Relaxed crystal structures

Cu3PaS4 (P-43m), relaxed in r2SCAN+rVV10:
{"group": "P-43m", "cell": {"a": 5.66}, "sites": [["Pa", "1a", 0, 0, 0], ["Cu", "3d", 0.5, 0, 0], ["S", "4e", 0.2573, 0.2573, 0.2573]]}

Cu4ZrS4 (P-43m), relaxed in r2SCAN+rVV10:
{"group": "P-43m", "cell": {"a": 5.46}, "sites": [["Zr", "1a", 0, 0, 0], ["Cu", "3d", 0.5, 0, 0], ["Cu", "1b", 0.5, 0.5, 0.5], ["S", "4e", 0.2553, 0.2553, 0.2553]]}

TlCu3S2 (P-3m1), relaxed in r2SCAN+rVV10:
{"group": "P-3m1", "cell": {"a": 5.212, "c": 5.621}, "sites": [["Tl", "1b", 0, 0, 0.5], ["Cu", "3e", 0.5, 0, 0], ["S", "2d", "1/3", "2/3", 0.2755]]}

CuScS2 (P2/m), relaxed in r2SCAN+rVV10:
{"group": "P2/m", "cell": {"a": 6.408, "b": 3.714, "c": 6.021, "beta": 90.24}, "sites": [["Sc", "1a", 0, 0, 0], ["Sc", "1e", 0.5, 0.5, 0], ["S", "2m", 0.333, 0, 0.2385], ["S", "2n", 0.8373, 0.5, 0.2439], ["Cu", "2m", 0.3234, 0, 0.6169]]}
